Relaxed point defects in CdSe2 (Pa-3)

Each is one defect in a periodic cell, named by the atoms that it adds and removes. Nearby atoms may have rearranged, and its site needn't be the most stable one. Unless it was free, the lattice is the bulk crystal's, which may come from another functional.

One interstitial Cd atom (Cd17Se32, charge +2), relaxed in r2SCAN+rVV10:
49
Lattice="6.6394 -6.6394 -6.6394 6.6394 6.6394 -6.6394 6.6394 -6.6394 6.6394" pbc="T T T"
Se 13.987 -0.741 -10.483
Cd 9.98 0.074 -9.753
Se 10.692 -2.589 -9.302
Se 13.908 -2.588 -7.359
Se 15.884 -5.922 -7.331
Se 7.387 -2.554 -7.311
Se 7.429 3.835 -7.316
Se 9.295 0.785 -7.222
Cd 16.433 -3.299 -6.66
Cd 13.301 -6.607 -6.614
Cd 10.048 -3.184 -6.627
Cd 6.668 0.031 -6.616
Se 12.606 -3.98 -5.966
Se 10.72 -7.302 -5.908
Se 10.683 -0.613 -5.918
Se 5.942 2.613 -5.926
Se 17.093 -7.32 -5.843
Cd 7.532 -5.733 -5.802
Se 14.046 -7.22 -3.982
Se 9.303 -3.983 -3.982
Se 15.966 -3.996 -3.995
Se 7.33 -0.675 -3.985
Se 9.286 2.7 -4.005
Cd 13.301 -3.34 -3.383
Cd 13.336 -9.754 -3.306
Cd 9.916 0.046 -3.345
Cd 6.636 3.153 -3.282
Cd 10.062 -6.629 -3.249
Cd 6.669 -3.241 -3.202
Se 10.681 -9.285 -2.595
Se 5.979 -5.897 -2.591
Se 12.642 -5.909 -2.611
Se 3.999 -2.59 -2.61
Se 10.673 -2.595 -2.613
Se 5.917 0.628 -2.616
Se 2.871 0.734 -0.758
Se 9.284 -5.968 -0.681
Cd 12.49 -0.797 -0.735
Se 7.363 -2.6 -0.625
Cd 6.663 -6.606 0.025
Cd 9.926 -3.398 0.025
Cd 3.53 -3.285 0.053
Se 10.674 -7.37 0.616
Se 12.537 -10.414 0.719
Se 6.055 -3.991 0.762
Se 7.346 -7.326 2.636
Se 9.279 -3.999 2.699
Cd 9.987 -6.663 3.142
Se 5.98 -5.844 3.891

Cd in place of one Se atom (Cd17Se31, charge -2), relaxed in r2SCAN+rVV10:
48
Lattice="6.6394 -6.6394 -6.6394 6.6394 6.6394 -6.6394 6.6394 -6.6394 6.6394" pbc="T T T"
Se 13.831 -0.814 -10.654
Se 10.542 -2.521 -9.34
Se 12.579 0.662 -9.289
Se 9.179 -5.984 -7.28
Se 15.877 -5.93 -7.305
Se 13.95 -2.639 -7.283
Se 9.301 0.65 -7.269
Se 7.424 3.942 -7.204
Cd 9.992 -3.353 -6.821
Cd 9.995 3.247 -6.527
Cd 6.715 -0.192 -6.448
Se 10.811 -0.712 -6.048
Se 17.226 -7.245 -5.873
Se 12.547 -3.923 -5.852
Se 6.034 2.516 -5.919
Se 7.898 -1.421 -4.259
Se 13.898 -7.256 -4.081
Se 15.857 -3.948 -4.032
Cd 9.243 -3.798 -4.036
Se 9.25 2.566 -3.928
Cd 9.821 -6.445 -3.498
Cd 13.212 -9.856 -3.4
Cd 16.478 -6.526 -3.286
Cd 6.353 -3.335 -3.299
Cd 10.059 -0.073 -3.259
Cd 13.288 -3.337 -3.166
Cd 3.408 0.174 -3.245
Cd 6.505 3.206 -3.21
Se 10.572 -9.18 -2.692
Se 5.913 0.715 -2.677
Se 12.576 -6.01 -2.559
Se 3.888 -2.592 -2.593
Se 10.892 -2.506 -2.414
Se 13.936 -9.393 -0.81
Se 9.355 -5.942 -0.717
Se 7.316 -2.62 -0.725
Cd 6.512 0.12 -0.178
Cd 9.986 -9.933 -0.08
Cd 6.773 -6.62 0.014
Cd 10.042 -3.278 -0.018
Cd 13.181 -0.102 -0.033
Se 12.557 -10.71 0.594
Se 3.988 -0.708 0.625
Se 10.653 -7.336 0.728
Se 5.985 -4.005 0.661
Se 9.235 -3.925 2.559
Se 7.415 -7.291 2.674
Se 6.035 -5.883 3.98

Cd in place of one Se atom (Cd17Se31, charge -4), relaxed in r2SCAN+rVV10:
48
Lattice="6.6394 -6.6394 -6.6394 6.6394 6.6394 -6.6394 6.6394 -6.6394 6.6394" pbc="T T T"
Se 13.872 -0.72 -10.769
Cd 13.294 -3.299 -9.749
Se 10.566 -2.512 -9.47
Se 12.427 0.556 -9.385
Se 15.814 -5.833 -7.27
Se 13.999 -2.584 -7.27
Se 9.194 0.548 -7.204
Se 7.447 3.886 -7.171
Cd 9.998 -3.356 -7.012
Cd 13.013 -6.238 -6.667
Cd 10.012 3.098 -6.552
Se 10.879 -0.702 -6.095
Cd 6.646 -0.325 -6.142
Se 6.012 2.502 -5.895
Se 17.139 -7.171 -5.842
Se 11.645 -4.265 -5.239
Se 13.859 -7.234 -4.1
Se 15.803 -3.943 -4.025
Se 7.894 -1.476 -4.029
Se 9.289 2.543 -3.937
Cd 9.477 -3.621 -3.782
Cd 10.179 -6.827 -3.394
Cd 3.544 -0.031 -3.382
Cd 10.175 0.005 -3.401
Cd 16.369 -6.51 -3.251
Cd 6.376 -3.488 -3.25
Cd 13.266 -3.325 -3.188
Se 10.765 -9.38 -2.679
Se 5.931 0.828 -2.579
Se 3.893 -2.699 -2.544
Se 12.7 -6.096 -2.362
Se 11.058 -2.207 -2.234
Se 9.047 -5.256 -1.652
Se 13.985 -9.406 -0.75
Se 7.131 -2.417 -0.671
Se 2.494 0.519 -0.718
Cd 7.084 -6.644 -0.278
Cd 13.103 -0.181 -0.107
Cd 9.913 -9.717 -0.013
Cd 9.925 -3.194 -0.043
Se 12.592 -10.78 0.595
Se 6.04 -4.1 0.6
Se 3.887 -0.849 0.628
Se 10.691 -7.273 0.69
Se 7.431 -7.259 2.533
Se 9.314 -4.033 2.498
Cd 6.749 -3.244 3.156
Se 6.161 -5.832 3.931

Cd in place of one Se atom (Cd17Se31, charge +1, atomic moments summing to 0.6 μB), relaxed in r2SCAN+rVV10:
48
Lattice="6.6394 -6.6394 -6.6394 6.6394 6.6394 -6.6394 6.6394 -6.6394 6.6394" pbc="T T T"
Se 10.745 -2.556 -9.472
Se 13.97 -2.598 -7.35
Se 7.374 -2.622 -7.29
Se 9.287 0.71 -7.338
Se 9.27 -5.832 -7.152
Cd 10.169 -3.165 -6.939
Cd 16.557 -3.326 -6.539
Cd 9.936 3.319 -6.549
Se 12.62 -4.002 -5.998
Se 10.63 -0.67 -5.957
Se 10.661 -7.32 -5.918
Se 6.059 -4.008 -5.866
Cd 8.708 -4.518 -4.552
Se 13.987 -7.344 -3.98
Se 7.406 -7.193 -4.016
Se 15.801 -3.965 -3.973
Se 7.263 -0.678 -4.017
Se 13.974 -0.698 -3.957
Se 9.31 2.506 -3.965
Cd 16.602 -6.542 -3.351
Cd 13.049 -3.24 -3.312
Cd 6.755 3.274 -3.328
Cd 6.337 -3.147 -3.179
Cd 9.938 -0.283 -3.236
Cd 10.076 -6.981 -3.148
Se 10.37 -2.948 -2.93
Se 12.573 -5.952 -2.68
Se 12.556 0.694 -2.676
Se 5.966 -5.912 -2.622
Se 3.809 -2.537 -2.577
Se 5.928 0.688 -2.607
Se 10.712 -9.495 -2.549
Se 9.272 -5.992 -0.683
Se 7.325 -2.658 -0.681
Se 13.963 -2.654 -0.712
Se 9.297 0.686 -0.702
Cd 10.036 -3.32 -0.242
Cd 13.16 -0.091 -0.117
Cd 13.27 -6.582 -0.04
Cd 6.689 -0.02 0.019
Cd 6.64 -6.621 0.061
Se 10.662 -7.35 0.677
Se 5.95 -3.988 0.712
Se 12.58 -3.971 0.683
Se 10.602 -0.723 0.675
Se 9.324 -3.974 2.538
Cd 9.961 -6.529 3.282
Cd 6.758 -3.348 3.338

Se in place of one Cd atom (Cd15Se33, charge -2), loosely relaxed in r2SCAN+rVV10:
48
Lattice="6.6394 -6.6394 -6.6394 6.6394 6.6394 -6.6394 6.6394 -6.6394 6.6394" pbc="T T T"
Se 13.618 -1.189 -11.816
Se 10.71 -2.67 -9.31
Se 13.763 -2.507 -7.529
Se 15.826 -5.907 -7.352
Se 9.278 0.624 -7.385
Cd 16.468 -3.272 -6.777
Cd 9.995 -3.466 -6.728
Cd 9.855 3.287 -6.701
Cd 6.662 -0.186 -6.61
Se 17.588 -7.116 -6.04
Se 12.596 -4.011 -6.002
Se 10.588 -0.727 -5.947
Se 14.022 -7.395 -4.08
Se 15.932 -4.016 -4.088
Se 9.297 2.601 -4.067
Se 9.221 -3.894 -4.048
Se 7.397 -0.675 -3.985
Cd 6.549 3.165 -3.735
Cd 6.488 -3.254 -3.585
Cd 16.681 -6.725 -3.47
Cd 10.206 -6.371 -3.462
Cd 13.281 -3.333 -3.478
Cd 3.304 0.076 -3.295
Cd 10.154 0.101 -3.244
Se 7.559 -7.109 -3.02
Se 10.556 -9.163 -2.742
Se 12.728 -6.008 -2.66
Se 3.94 -2.612 -2.674
Se 10.647 -2.587 -2.682
Se 5.949 0.693 -2.709
Se 5.805 -5.661 -2.402
Se 13.887 -2.798 -0.88
Se 13.971 -9.306 -0.719
Se 7.294 -2.626 -0.745
Se 2.52 0.638 -0.711
Se 9.271 -5.806 -0.585
Cd 6.631 0.003 -0.031
Cd 9.94 -2.984 0.062
Cd 6.579 -6.532 0.169
Se 12.47 -4.269 0.301
Se 12.544 -10.739 0.524
Se 3.995 -0.682 0.591
Se 10.56 -7.336 0.684
Se 5.902 -3.871 0.718
Se 9.27 -3.941 2.572
Se 7.333 -7.279 2.653
Cd 6.577 -3.381 3.354
Se 6.081 -5.972 4.186

Se in place of one Cd atom (Cd35Se73, charge +2), relaxed in r2SCAN+rVV10:
108
Lattice="0 -6.6394 -13.2787 -13.2787 0 6.6394 -6.6394 13.2787 0" pbc="T T T"
Se -3.978 -4.008 -10.677
Se -6.002 5.995 -10.705
Se -5.953 -0.68 -10.647
Se -4.027 2.654 -10.647
Cd -6.63 -3.309 -9.967
Cd -3.325 0.007 -9.951
Cd -6.659 3.275 -9.926
Cd -9.998 6.649 -9.917
Se -7.306 -5.95 -9.266
Se -9.283 -2.656 -9.258
Se -2.623 -2.64 -9.294
Se -7.33 0.663 -9.267
Se -9.28 4.031 -9.287
Se -7.322 7.345 -9.315
Se -10.707 -5.991 -7.286
Se -12.581 -2.664 -7.321
Se -5.958 -2.641 -7.332
Se -10.65 0.68 -7.328
Se -3.996 0.682 -7.318
Se -12.604 4.014 -7.327
Se -5.952 4.021 -7.331
Se -10.646 7.334 -7.31
Cd -9.927 -3.265 -6.608
Cd -3.329 -3.311 -6.648
Cd -13.273 0.04 -6.637
Cd -6.63 0.001 -6.641
Cd -16.566 3.284 -6.624
Cd -9.97 3.325 -6.64
Cd -3.32 3.32 -6.639
Cd -13.262 6.634 -6.632
Cd -6.641 6.634 -6.61
Se -13.925 -4.059 -5.994
Se -7.328 -4.017 -5.969
Se -15.899 -0.665 -5.952
Se -2.618 -0.679 -5.954
Se -7.326 2.643 -5.979
Se -9.265 5.96 -5.965
Se -7.338 9.264 -5.983
Se -9.263 -0.649 -5.947
Se -13.952 2.651 -5.937
Se -15.955 5.961 -5.941
Se -10.641 -3.998 -4.008
Se -12.603 -0.684 -4.021
Se -5.98 -0.699 -4.011
Se -10.639 2.638 -4.009
Se -3.98 2.615 -4
Se -12.606 5.951 -4.006
Se -5.948 5.954 -3.984
Se -10.635 9.272 -4.011
Cd -3.365 -0.037 -3.351
Cd -6.671 9.918 -3.363
Cd -13.247 -3.28 -3.273
Cd -6.64 -3.32 -3.319
Cd -9.959 0.01 -3.306
Cd -13.273 3.323 -3.295
Cd -6.645 3.316 -3.342
Cd -9.96 6.629 -3.332
Cd -16.554 6.676 -3.286
Se -13.97 0.685 -2.654
Se -9.284 -2.633 -2.627
Se -7.312 0.688 -2.632
Se -15.938 4.024 -2.638
Se -9.279 4.001 -2.63
Se -13.939 7.338 -2.627
Se -7.315 7.322 -2.617
Se -9.277 10.637 -2.631
Se -12.58 -2.625 -0.654
Se -10.654 0.679 -0.672
Se -3.963 0.678 -0.697
Se -12.592 3.996 -0.658
Se -5.965 3.988 -0.701
Se -17.3 7.318 -0.683
Se -10.655 7.288 -0.691
Se -4.019 7.304 -0.686
Se -12.59 10.656 -0.669
Se -5.992 10.698 -0.644
Cd -13.277 0.005 -0.027
Cd -6.656 0.005 -0.006
Se 0 0 0
Cd -9.947 3.314 0.001
Cd -3.352 3.355 -0.014
Cd -13.288 6.638 0.002
Cd -6.644 6.599 0
Cd -16.589 9.949 0.01
Cd -9.99 9.904 -0.03
Se -9.21 12.63 0.647
Se -9.271 -0.695 0.672
Se -13.965 2.618 0.694
Se -7.313 2.625 0.689
Se -15.922 5.957 0.681
Se -9.268 5.959 0.69
Se -13.959 9.28 0.693
Se -7.337 9.303 0.683
Se -10.637 2.608 2.648
Se -12.588 5.976 2.629
Se -10.635 9.295 2.619
Se -12.61 12.589 2.627
Se -12.595 -0.707 2.678
Se -17.295 9.279 2.656
Cd -9.918 -0.01 3.278
Cd -13.258 3.365 3.287
Cd -16.593 6.632 3.313
Cd -9.959 6.639 3.32
Cd -13.288 9.948 3.329
Se -15.89 3.984 4.009
Se -13.964 7.32 4.009
Se -15.939 10.647 4.039
Se -13.916 0.644 4.067
